Relaxed surfaces of Nb5Re3 (Im-3m)

Miller indices refer to the conventional cell with roughly a = 6.4 Å. A slab's termination, or an adsorbate's site, needn't be the most stable one. Unless it was free, the lattice is the bulk crystal's, which may come from another functional.

A (110) slab (15 Nb and 9 Re atoms), relaxed in r2SCAN with the first 8 atoms held:
24
Lattice="5.5641 0 0 -1.8547 5.2459 0 0 0 26.1378" pbc="T T F"
Nb 0 0 11.933
Nb 2.782 0 11.933
Nb -0.927 2.623 11.933
Re 1.855 2.623 11.933
Nb 0.927 1.311 14.205
Re 3.709 1.311 14.205
Re 0 3.934 14.205
Nb 2.782 3.934 14.205
Nb 1.855 2.623 7.349
Nb 2.782 0 7.442
Nb -0.927 2.623 7.442
Re 0 0 7.542
Re 3.692 1.324 9.642
Re 0.017 3.922 9.642
Nb 0.929 1.314 9.658
Nb 2.78 3.932 9.658
Re 0 0 16.493
Nb 2.782 0 16.485
Nb -0.927 2.623 16.485
Nb 1.855 2.623 16.478
Re 3.709 1.312 18.607
Re 0 3.934 18.607
Nb 0.915 1.294 18.737
Nb 2.795 3.952 18.737

A (211) slab (20 Nb and 12 Re atoms), relaxed in r2SCAN with the first 16 atoms held:
32
Lattice="5.5641 0 0 0 9.0862 0 0 0 23.9604" pbc="T T F"
Re 0 0 10.013
Nb 2.782 0 10.013
Nb 0 4.543 10.013
Nb 2.782 4.543 10.013
Nb 0.927 2.272 11.324
Re 3.709 2.272 11.324
Nb 0.927 6.815 11.324
Re 3.709 6.815 11.324
Nb 1.855 0 12.636
Nb 4.637 0 12.636
Re 1.855 4.543 12.636
Nb 4.637 4.543 12.636
Re 0 2.272 13.947
Nb 2.782 2.272 13.947
Re 0 6.815 13.947
Nb 2.782 6.815 13.947
Nb 3.623 0 7.473
Nb 0.919 4.543 7.495
Nb 0.829 0 7.581
Re 3.619 4.543 7.627
Re 1.816 2.265 8.72
Nb 4.603 2.291 8.698
Re 1.816 6.821 8.72
Nb 4.603 6.796 8.698
Re 3.798 0 15.223
Nb 1.007 0 15.289
Nb 0.927 4.543 15.274
Nb 3.724 4.543 15.349
Re 1.912 2.251 16.313
Re 1.912 6.835 16.313
Nb 4.76 2.162 16.433
Nb 4.76 6.924 16.433

A (321) slab (30 Nb and 18 Re atoms), relaxed in r2SCAN with the first 16 atoms held:
48
Lattice="5.5641 0 0 -1.8547 13.8794 0 0 0 24.2242" pbc="T T F"
Re 1.855 5.453 10.824
Nb 4.637 5.453 10.824
Nb 0.927 12.392 10.824
Re 3.709 12.392 10.824
Nb 0 2.974 11.683
Nb 2.782 2.974 11.683
Nb -0.927 9.914 11.683
Re 1.855 9.914 11.683
Nb 0.927 0.496 12.541
Re 3.709 0.496 12.541
Re 0 7.435 12.541
Nb 2.782 7.435 12.541
Nb 0.927 4.957 13.4
Re 3.709 4.957 13.4
Nb 0 11.897 13.4
Nb 2.782 11.897 13.4
Nb -0.947 8.407 7.519
Nb 2.714 1.52 7.558
Re -0.006 1.41 7.673
Re 1.837 8.359 7.676
Nb 1.783 12.858 8.2
Nb 2.739 5.897 8.277
Nb -0.96 12.867 8.317
Re -0.088 5.996 8.399
Nb 0.894 3.506 9.047
Re 3.674 3.455 9.126
Re -0.034 10.402 9.121
Nb 2.762 10.413 9.099
Re 1.88 0.975 9.965
Nb 4.642 0.983 9.973
Nb 0.936 7.929 9.988
Nb 3.717 7.936 9.977
Nb 4.635 2.47 14.232
Nb 0.923 9.415 14.248
Re 3.699 9.411 14.249
Re 1.881 2.467 14.258
Re 0.016 0.027 15.095
Nb 0.951 13.853 15.134
Nb 1.846 6.911 15.233
Nb 4.626 6.926 15.151
Re 0.044 4.412 15.815
Re 1.945 11.393 15.824
Nb 2.845 4.44 15.948
Nb -0.881 11.473 15.983
Nb 0.984 1.999 16.629
Re 0.006 9.044 16.551
Nb 3.723 2.004 16.729
Nb 2.891 9.09 16.697

A (310) slab (30 Nb and 18 Re atoms), relaxed in r2SCAN with the first 16 atoms held:
48
Lattice="6.4249 0 0 -3.2125 10.1587 0 0 0 25.9546" pbc="T T F"
Nb 1.606 2.032 11.453
Nb 4.819 2.032 11.453
Re 0 7.111 11.453
Re 3.212 7.111 11.453
Re 0 0 12.469
Nb 3.212 0 12.469
Nb -1.606 5.079 12.469
Nb 1.606 5.079 12.469
Re 0 3.048 13.485
Re 3.212 3.048 13.485
Nb -1.606 8.127 13.485
Nb 1.606 8.127 13.485
Nb 1.606 1.016 14.501
Nb 4.819 1.016 14.501
Re 0 6.095 14.501
Nb 3.212 6.095 14.501
Nb -1.546 10.101 7.548
Nb 1.546 10.101 7.548
Re 3.212 4.994 7.662
Re 0 5.08 7.664
Nb 3.212 8.12 8.27
Nb 1.619 3.105 8.363
Nb 4.806 3.105 8.363
Re 0 8.245 8.461
Re 0 0.996 9.382
Re 3.212 1.024 9.388
Nb -1.598 6.102 9.412
Nb 1.598 6.102 9.412
Nb 0 4.039 10.451
Re 3.212 4.045 10.453
Nb -1.618 9.136 10.456
Nb 1.618 9.136 10.456
Nb 1.605 4.041 15.487
Nb 4.819 4.041 15.487
Re 3.212 9.171 15.501
Re 0 9.133 15.555
Nb -1.606 7.09 16.527
Nb 1.606 7.09 16.527
Nb 0 2.023 16.595
Re 3.212 2.038 16.605
Re 0 5.049 17.514
Re 3.212 5.029 17.511
Nb -1.606 10.083 17.55
Nb 1.606 10.083 17.55
Re 3.212 8.214 18.283
Nb 1.644 3.277 18.443
Nb 4.781 3.277 18.443
Nb 0 7.849 18.492
